Monoclinic ScAsO4 from first principles

This crystal was modelled from YBiO4 (P2/c; itself a constructed crystal) by replacing Y by Sc, then replacing Bi by As.

Our DFT code relaxed the cell in r2SCAN, with our DFT code's soft PAW datasets, plane waves to 500 eV, Gaussian smearing of 0.02 eV. That geometry also served for the hybrid HSE06 (our DFT code). A copy was also relaxed with PBEsol (our DFT code).

Computing times, on virtual CPUs of a shared AMD EPYC server
Method | k-points | One run
r2SCAN (our DFT code) | 6×5×5 | 42 s on 1 CPU
PBEsol (our DFT code) | 6×5×5 | 32 s on 1 CPU
TPSS (VASP) | 6×5×5 | not given
HSE06 (our DFT code) | 3×3×3 | 39 s on 1 CPU
r2SCAN0 (our DFT code) | 3×3×3 | 56 s on 1 CPU
HSE06+BSE (VASP) | 5×4×5 | not given
One run is the wall time to compute the 12-atom cell from scratch, at fixed geometry with those k-points, plus any analysis of its bands, orbitals and charges, which differs between methods. The time of a method with +BSE in its name includes its semilocal bands and screening, but not the run whose gap it borrows.

The crystal is monoclinic (P2/c). Its primitive cell in extended XYZ format, in Å:
12
Lattice="4.6741 0 0.0413 0 5.3869 0 -0.4579 0 4.9065" pbc="T T T"
O 1.116 0.675 0.542
O 3.1 4.712 4.406
O 3.329 0.675 1.952
O 0.887 4.712 2.995
O 1.097 2.165 2.707
O 3.119 3.222 2.241
O 2.89 2.165 4.694
O 1.326 3.222 0.253
Sc -0.343 0.97 3.68
Sc -0.114 4.417 1.227
As 1.994 3.547 3.7
As 2.223 1.84 1.247

At 0 K, r2SCAN finds no imaginary vibration at the zone centre.

Band gap (eV): r2SCAN gives 3.28, HSE06 gives 4.58, PBEsol gives 2.62
Formation energy (eV/atom): r2SCAN gives −2.388, PBEsol gives −2.271
Volume per atom (Å³): r2SCAN gives 10.30, PBEsol gives 10.29
Mean static permittivity: r2SCAN gives 18.3, PBEsol gives 20.0
Bulk modulus (GPa): PBEsol gives 181
Harmonic-mean electron mass (m_e): r2SCAN gives 0.849, PBEsol gives 0.847

In r2SCAN the gap is indirect; the valence edge is mainly O p; the conduction edge is mainly Sc d and As s. r2SCAN0 typically makes a semiconductor's gap 0.7 eV too wide. The hybrid r2SCAN0 in our DFT code disagrees on the band gap, giving 5.74 eV. Excitons were added by the Bethe-Salpeter equation (HSE06+BSE, in VASP), on PBEsol bands moved rigidly to the gap of HSE06. In tests, such excitons' binding energies lay up to 35% above those of published calculations. The ions are held still. In a polar crystal their screening weakens the real binding, at times severalfold if it is well under 1 eV. The equation's k-mesh and limited bands can put its refractive index 5% off, or 10% near the absorption edge. HSE06's gap is often 1 to 3 eV too narrow in a wide-gap crystal, and about 1 eV in a thin film, which puts the excitons too low by as much, and an index up to 15% too high. In HSE06+BSE, the lowest direct exciton's binding energy is 0.66 eV, the lowest bright exciton's energy is 4.55 eV and the mean refractive index at 589 nm is 2.17. The binding energy counts from the smallest direct gap, and that exciton is dark or weak.